Relaxed point defects in Bi3SbTe6 (P21/m)

Each is one defect in a periodic cell, named by the atoms that it adds and removes. Nearby atoms may have rearranged, and its site needn't be the most stable one. Unless it was free, the lattice is the bulk crystal's, which may come from another functional.

Sb in place of one Bi atom (Bi47Sb17Te96, charge +1, atomic moments summing to 0.6 μB), relaxed in r2SCAN+rVV10:
160
Lattice="0 17.3614 0 -8.6963 8.6807 -12.5833 -17.3411 8.6807 12.6204" pbc="T T T"
Te -9.535 11.929 -11.111
Te -9.534 16.267 -11.095
Te -9.537 20.621 -11.097
Te -9.536 24.96 -11.109
Te -6.683 9.762 -9.281
Te -6.667 14.09 -9.271
Te -6.68 18.445 -9.281
Te -6.67 22.794 -9.271
Bi -9.483 9.766 -8.386
Bi -9.469 14.096 -8.382
Bi -9.482 18.448 -8.39
Bi -9.472 22.797 -8.382
Bi -6.016 7.598 -7.087
Bi -6.014 11.916 -7.087
Bi -6.038 16.27 -7.09
Bi -6.04 20.609 -7.089
Te -9.087 7.6 -6.356
Te -9.082 11.913 -6.357
Te -9.109 16.266 -6.37
Te -9.11 20.612 -6.368
Te -12.59 14.115 -6.172
Te -12.591 18.458 -6.168
Te -12.589 22.803 -6.172
Te -12.591 27.139 -6.174
Bi -15.675 18.459 -5.452
Bi -15.676 14.115 -5.449
Bi -15.674 22.8 -5.45
Bi -15.68 27.137 -5.446
Te -5.696 5.413 -4.86
Te -5.699 14.092 -4.86
Te -18.716 18.437 -4.851
Te -5.692 18.434 -4.858
Te -5.573 9.753 -4.843
Te -18.717 14.096 -4.843
Te -18.713 22.773 -4.848
Te -18.718 27.113 -4.842
Bi -12.228 11.938 -4.148
Bi -12.229 16.278 -4.146
Bi -12.227 20.62 -4.15
Bi -12.225 24.962 -4.149
Te -15.028 11.938 -3.26
Te -15.032 16.28 -3.261
Te -15.029 20.621 -3.261
Te -15.026 24.962 -3.259
Te -8.903 7.619 -2.681
Te -8.906 11.956 -2.684
Te -21.931 16.291 -2.69
Te -8.899 16.295 -2.69
Te -21.931 20.643 -2.692
Te -8.898 20.636 -2.692
Te -21.928 24.979 -2.68
Te -21.924 29.32 -2.683
Bi -6.887 5.443 -1.776
Bi -6.879 9.782 -1.769
Bi -19.908 14.12 -1.779
Bi -6.886 14.118 -1.78
Bi -19.916 18.463 -1.791
Bi -6.883 18.462 -1.784
Bi -19.906 22.807 -1.783
Bi -19.905 27.144 -1.773
Te -12.171 9.773 -1.432
Te -12.164 14.113 -1.436
Te -12.163 18.456 -1.439
Te -12.166 22.796 -1.437
Te -4.75 7.602 -0.859
Te -4.746 11.94 -0.861
Te -4.751 16.279 -0.859
Te -17.78 20.618 -0.851
Te -4.754 20.622 -0.856
Te -17.777 24.96 -0.853
Te -17.777 29.308 -0.851
Te -17.779 16.286 -0.849
Sb -10.497 7.601 -0.326
Sb -10.497 11.939 -0.327
Sb -23.518 16.28 -0.335
Sb -10.489 16.28 -0.333
Sb -23.516 20.623 -0.335
Sb -10.489 20.622 -0.334
Sb -23.518 24.965 -0.325
Sb -23.514 29.298 -0.327
Sb -2.517 5.419 0.382
Sb -2.521 9.766 0.386
Sb -15.541 14.101 0.377
Sb -2.52 14.115 0.382
Sb -15.536 18.448 0.367
Sb -2.529 18.447 0.373
Sb -15.54 22.79 0.378
Sb -15.54 27.125 0.384
Te -8.264 5.426 0.901
Te -8.262 9.767 0.89
Te -21.294 14.113 0.908
Te -8.264 14.104 0.895
Te -21.308 18.447 0.894
Te -8.262 18.444 0.892
Te -21.292 22.781 0.901
Te -21.292 27.128 0.91
Te -13.867 11.93 1.487
Te -13.869 16.273 1.476
Te -13.863 20.617 1.475
Te -13.867 24.953 1.49
Bi -6.131 7.58 1.827
Bi -6.13 11.928 1.826
Bi -19.152 16.267 1.816
Bi -6.136 16.263 1.821
Bi -19.152 20.601 1.814
Bi -6.137 20.602 1.822
Bi -19.155 24.946 1.821
Bi -19.157 29.289 1.824
Te -4.115 5.408 2.732
Te -4.117 9.75 2.735
Te -17.139 14.095 2.732
Te -4.115 14.09 2.733
Te -17.13 18.432 2.726
Te -4.116 18.427 2.73
Te -17.142 22.766 2.732
Te -17.141 27.112 2.736
Te -11.011 9.761 3.305
Te -11.019 14.107 3.308
Te -11.003 18.447 3.305
Te -11.023 22.778 3.312
Bi -13.813 9.766 4.203
Bi -13.819 14.108 4.206
Bi -13.807 18.444 4.173
Bi -13.825 22.784 4.208
Te -7.321 7.609 4.894
Te -7.317 11.955 4.893
Te -7.329 16.291 4.897
Te -20.305 16.362 4.942
Te -20.302 20.569 4.944
Te -7.339 20.629 4.897
Te -20.342 24.965 4.909
Te -20.345 29.323 4.908
Bi -10.361 7.586 5.495
Bi -10.357 11.931 5.491
Bi -10.363 16.271 5.498
Bi -10.369 20.607 5.504
Te -13.442 7.585 6.222
Te -13.437 11.929 6.22
Te -13.462 16.282 6.218
Te -13.47 20.592 6.217
Te -16.927 14.118 6.415
Te -17.003 18.465 6.404
Te -16.933 22.797 6.413
Te -16.928 27.137 6.417
Bi -20.007 14.124 7.134
Sb -19.976 18.461 7.119
Bi -20.01 22.798 7.136
Bi -20.004 27.14 7.148
Bi -16.551 11.939 8.436
Bi -16.559 16.285 8.428
Bi -16.558 20.621 8.429
Bi -16.553 24.959 8.436
Te -19.358 11.966 9.325
Te -19.381 16.363 9.269
Te -19.378 20.549 9.273
Te -19.36 24.948 9.326
Te -16.513 14.133 11.143
Te -16.512 22.778 11.148
Te -16.511 9.776 11.157
Te -16.5 18.457 11.16
